Relaxed structures: Fm-3m VN(100) on Fm-3m Cs2ZrCl6(100)

13 cells of VN(100) on 2 of Cs2ZrCl6(100), with [05-1] along [001]; the film is strained by −1.3% and −1.3% in the plane and +1.0% along its normal. The learned potential PET-MAD placed the film on the substrate, for up to three pairs of terminations. DFT then relaxed up to 6 Å on each side of the interface, with the rest of the substrate held and the rest of the film rigid, and the same atoms of each slab alone.

The interface (48 Cl, 16 Cs, 78 N, 78 V and 8 Zr atoms), relaxed in r2SCAN+rVV10:
228
Lattice="7.2954 7.2954 0 -7.2954 7.2954 0 0 0 48" pbc="T T F"
Cl 3.64 3.64 7.062
Cl 3.64 10.936 7.062
Cs -3.661 7.294 7.302
Cs 3.635 7.294 7.302
Zr -3.645 3.646 9.556
Cl -1.909 5.397 9.573
Cl 1.902 5.39 9.581
Cl 5.387 5.397 9.573
Cl -5.385 9.187 9.586
Cl -1.909 9.186 9.575
Cl 1.91 9.187 9.586
Cl 5.386 9.186 9.575
Zr -3.645 10.941 9.556
Cl 1.902 12.685 9.581
Cl -3.642 3.646 12.033
Cl -3.642 10.942 12.033
Cs 0.006 3.647 12.16
Cs -3.646 7.293 12.215
Cs 3.65 7.293 12.215
Cs 0.006 10.942 12.16
Cl -0.002 7.291 12.319
Cl -0.002 14.587 12.319
Zr 0 0 14.794
Cl -1.75 1.75 14.794
Cl 1.75 1.75 14.794
Cl -5.546 5.546 14.794
Cl -1.75 5.546 14.794
Cl 1.75 5.546 14.794
Cl 5.546 5.546 14.794
Zr 0 7.295 14.794
Cl -1.75 9.045 14.794
Cl 1.75 9.045 14.794
Cl 0 0 17.268
Cl 0 7.295 17.268
Cs 0 3.648 17.373
Cs -3.648 7.295 17.373
Cs 3.648 7.295 17.373
Cs 0 10.943 17.373
Cl -3.648 3.648 17.478
Cl 3.648 3.648 17.478
Cl -1.898 1.898 19.953
Cl 1.898 1.898 19.953
Zr -3.648 3.648 19.953
Zr 3.648 3.648 19.953
Cl -5.398 5.397 19.953
Cl -1.898 5.397 19.953
Cl 1.898 5.397 19.953
Cl 5.397 5.397 19.953
Cl -1.898 9.193 19.953
Cl 1.898 9.193 19.953
Cl 3.642 10.936 22.426
Cl -3.638 10.951 22.426
Cs 0.001 3.648 22.487
Cs -3.641 7.295 22.535
Cs 0.001 10.943 22.525
Cl -7.291 7.298 22.645
Cl 0 7.293 22.647
Cs 3.654 7.295 22.576
Cl 1.78 1.794 25.029
Cl -1.762 5.501 25.041
Cl -1.722 1.764 25.109
Cl 1.741 5.53 25.097
Cl -5.522 5.569 25.087
Zr -7.247 7.337 25.112
Zr -0.03 7.252 25.114
Cl -1.754 9.021 25.105
Cl 5.577 5.603 25.165
Cl 1.737 8.985 25.157
Cs 0.024 3.648 27.322
Cs 0.023 10.945 27.28
Cl -0.125 7.175 27.629
Cl -7.13 7.409 27.624
N -1.13 1.942 30.435
N 1.669 2.533 30.426
N -1.655 4.755 30.425
N 1.139 5.284 30.435
N 3.96 5.898 30.39
N 3.363 8.681 30.443
N -2.808 10.357 30.399
N 2.799 11.49 30.408
N -5.012 7.009 30.464
N -2.245 7.549 30.488
N 0.588 8.156 30.517
N 0.003 10.932 30.47
N -0.562 13.704 30.517
V 0.574 0.783 30.692
V -2.834 3.09 30.705
V -0.032 3.597 30.735
V 2.871 4.237 30.697
V -3.335 5.831 30.716
V -0.482 6.494 30.688
V 2.271 6.951 30.709
V 5.052 7.587 30.709
V -3.971 8.727 30.708
V -1.169 9.232 30.738
V 1.707 9.808 30.743
V -1.714 12.031 30.725
V 1.168 12.66 30.731
V -1.147 1.957 32.517
V 1.769 2.452 32.505
V -1.724 4.703 32.511
V 1.098 5.42 32.527
V 3.858 5.819 32.503
V -5.165 6.977 32.549
V -2.161 7.621 32.529
V 3.434 8.749 32.536
V -2.788 10.34 32.537
V -0.043 10.98 32.536
V 2.874 11.445 32.539
N 0.036 3.636 32.65
N 2.774 4.167 32.641
N -3.368 5.909 32.649
N 5.063 7.524 32.65
V 0.581 8.004 32.57
V -0.454 13.761 32.572
N 0.543 0.889 32.676
N -2.776 3.069 32.688
N -0.615 6.392 32.67
N 2.306 7.039 32.667
N -3.897 8.624 32.664
N -1.057 9.265 32.69
N 1.671 9.791 32.666
N -1.7 12.087 32.659
N 1.163 12.549 32.682
N -1.138 1.909 34.684
N 1.747 2.49 34.679
N -1.686 4.735 34.69
N 1.108 5.333 34.688
N 3.882 5.824 34.654
N -5.103 6.975 34.69
N -2.166 7.606 34.689
N 0.604 8.067 34.702
N 3.374 8.728 34.695
N -2.79 10.354 34.703
N -0.038 10.993 34.688
N 2.862 11.481 34.694
N -0.529 13.75 34.708
V 0.551 0.952 34.861
V -2.71 3.055 34.879
V 0.04 3.585 34.862
V 2.736 4.149 34.864
V -3.357 5.995 34.856
V -0.638 6.383 34.866
V 2.363 7.027 34.867
V 4.986 7.461 34.866
V -3.863 8.533 34.865
V -0.953 9.305 34.865
V 1.607 9.847 34.856
V -1.762 12.153 34.868
V 1.166 12.498 34.868
N 0.581 0.83 36.809
V -1.103 1.953 36.809
V 1.703 2.514 36.809
N -2.786 3.075 36.809
N 0.02 3.636 36.809
N 2.826 4.197 36.809
V -1.664 4.759 36.809
V 1.142 5.32 36.809
N -3.347 5.881 36.809
V 3.948 5.881 36.809
N -0.542 6.442 36.809
V -5.031 7.003 36.809
N 2.264 7.003 36.809
V -2.225 7.565 36.809
N 5.07 7.565 36.809
V 0.581 8.126 36.809
N -3.909 8.687 36.809
V 3.387 8.687 36.809
N -1.103 9.248 36.809
N 1.703 9.809 36.809
V -2.786 10.37 36.809
V 0.02 10.932 36.809
V 2.826 11.493 36.809
N -1.664 12.054 36.809
N 1.142 12.615 36.809
V -0.542 13.738 36.809
N -1.1 1.949 38.85
N 1.706 2.51 38.85
N -1.662 4.755 38.85
N 1.144 5.316 38.85
N 3.95 5.878 38.85
N -5.029 7 38.85
N -2.223 7.561 38.85
N 0.583 8.122 38.85
N 3.389 8.683 38.85
N -2.784 10.367 38.85
N 0.022 10.928 38.85
N 2.828 11.489 38.85
N -0.539 13.734 38.85
V 0.581 0.826 38.982
V -2.786 3.07 38.982
V 0.02 3.631 38.982
V 2.826 4.193 38.982
V -3.347 5.876 38.982
V -0.541 6.437 38.982
V 2.265 6.999 38.982
V 5.071 7.56 38.982
V -3.908 8.682 38.982
V -1.102 9.243 38.982
V 1.704 9.805 38.982
V -1.663 12.049 38.982
V 1.143 12.61 38.982
V -1.104 1.952 40.784
V 1.702 2.514 40.784
V -1.666 4.758 40.784
V 1.14 5.32 40.784
V 3.946 5.881 40.784
V -5.033 7.003 40.784
V -2.227 7.564 40.784
V 0.579 8.125 40.784
V 3.385 8.687 40.784
V -2.788 10.37 40.784
V 0.018 10.931 40.784
V 2.824 11.493 40.784
V -0.543 13.737 40.784
N 0.583 0.831 41.046
N -2.784 3.076 41.046
N 0.022 3.637 41.046
N 2.828 4.198 41.046
N -3.345 5.882 41.046
N -0.54 6.443 41.046
N 2.266 7.004 41.046
N 5.072 7.565 41.046
N -3.907 8.688 41.046
N -1.101 9.249 41.046
N 1.705 9.81 41.046
N -1.662 12.055 41.046
N 1.144 12.616 41.046

The strained slab of Fm-3m VN(100) alone (78 N and 78 V atoms), relaxed in r2SCAN+rVV10:
156
Lattice="7.2954 7.2954 0 -7.2954 7.2954 0 0 0 24" pbc="T T F"
N 1.233 5.116 6.642
N 2.906 11.296 6.644
N -1.014 1.759 6.704
N 1.761 2.317 6.656
N -1.588 4.575 6.652
N 4.042 5.68 6.658
N -4.928 6.807 6.666
N -2.146 7.36 6.704
N 0.665 7.94 6.687
N 3.45 8.494 6.686
N -2.707 10.195 6.673
N 0.09 10.733 6.662
N -0.459 13.557 6.672
V -2.705 2.877 6.945
V 0.069 3.471 6.939
V 2.889 3.987 6.931
V -3.264 5.668 6.942
V -0.416 6.246 6.946
V 2.363 6.772 6.941
V -1.065 9.037 6.949
V 1.773 9.643 6.946
V -1.555 11.882 6.943
V 1.224 12.414 6.931
V 5.125 7.396 6.952
V -6.601 7.898 6.953
V -3.84 8.534 6.951
V 1.873 2.349 8.743
V -1.534 4.515 8.745
V 3.957 5.74 8.741
V 2.869 11.317 8.744
V -1.129 1.749 8.79
V 1.211 5.153 8.764
V -5.013 6.768 8.756
V -2.153 7.479 8.782
V 0.609 7.854 8.753
V 3.579 8.526 8.78
V -2.683 10.077 8.775
V 0.135 10.802 8.754
V -0.397 13.511 8.764
N 0.647 0.677 8.891
N -2.736 2.943 8.908
N 0.133 3.404 8.877
N 2.938 4.023 8.875
N -3.248 5.699 8.869
N -0.518 6.226 8.902
N 2.333 6.864 8.893
N 5.185 7.313 8.906
N -3.865 8.446 8.914
N -0.956 9.095 8.904
N 1.786 9.586 8.878
N -1.615 11.86 8.874
N 1.238 12.415 8.911
N -1.062 1.735 10.928
N 1.838 2.378 10.9
N -1.53 4.516 10.903
N 1.223 5.13 10.933
N 3.973 5.732 10.901
N -4.948 6.774 10.921
N -2.169 7.412 10.928
N 0.619 7.88 10.908
N 3.499 8.521 10.925
N -2.679 10.148 10.921
N 0.085 10.78 10.917
N 2.875 11.292 10.916
N -0.415 13.554 10.922
V 0.71 0.729 11.086
V -2.735 2.993 11.093
V 0.163 3.321 11.091
V 3.025 4.066 11.096
V -3.188 5.65 11.088
V -0.583 6.191 11.096
V 2.286 6.925 11.095
V 5.174 7.25 11.088
V -3.941 8.466 11.093
V -0.905 9.082 11.088
V 1.728 9.55 11.086
V -1.66 11.924 11.089
V 1.234 12.401 11.107
V -1.021 1.762 13.037
V 1.785 2.323 13.037
N -2.704 2.884 13.037
N 0.102 3.446 13.037
N 2.907 4.007 13.037
V -1.582 4.568 13.037
V 1.224 5.129 13.037
N -3.266 5.69 13.037
V 4.03 5.69 13.037
N -0.46 6.252 13.037
V -4.949 6.813 13.037
N 2.346 6.813 13.037
V -2.143 7.374 13.037
N 5.152 7.374 13.037
N -6.633 7.935 13.037
V 0.663 7.935 13.037
N -3.827 8.496 13.037
V 3.469 8.496 13.037
N -1.021 9.057 13.037
N 1.785 9.619 13.037
V -2.704 10.18 13.037
V 0.102 10.741 13.037
V 2.907 11.302 13.037
N -1.582 11.863 13.037
N 1.224 12.425 13.037
V -0.46 13.547 13.037
N -1.019 1.758 15.079
N 1.787 2.32 15.079
N -1.58 4.564 15.079
N 1.226 5.126 15.079
N 4.032 5.687 15.079
N -4.947 6.809 15.079
N -2.141 7.37 15.079
N 0.665 7.932 15.079
N 3.471 8.493 15.079
N -2.702 10.176 15.079
N 0.104 10.737 15.079
N 2.91 11.299 15.079
N -0.457 13.543 15.079
V -2.704 2.88 15.211
V 0.102 3.441 15.211
V 2.908 4.002 15.211
V -3.265 5.686 15.211
V -0.459 6.247 15.211
V 2.347 6.808 15.211
V 5.153 7.369 15.211
V -6.632 7.93 15.211
V -3.826 8.492 15.211
V -1.02 9.053 15.211
V 1.786 9.614 15.211
V -1.581 11.859 15.211
V 1.224 12.42 15.211
V -1.022 1.762 17.013
V 1.783 2.323 17.013
V -1.584 4.568 17.013
V 1.222 5.129 17.013
V 4.028 5.69 17.013
V -4.951 6.812 17.013
V -2.145 7.374 17.013
V 0.661 7.935 17.013
V 3.467 8.496 17.013
V -2.706 10.18 17.013
V 0.1 10.741 17.013
V 2.906 11.302 17.013
V -0.461 13.547 17.013
N -2.702 2.885 17.275
N 0.104 3.446 17.275
N 2.909 4.008 17.275
N -3.264 5.691 17.275
N -0.458 6.252 17.275
N 2.348 6.814 17.275
N 5.154 7.375 17.275
N -6.631 7.936 17.275
N -3.825 8.497 17.275
N -1.019 9.058 17.275
N 1.787 9.62 17.275
N -1.58 11.864 17.275
N 1.226 12.425 17.275
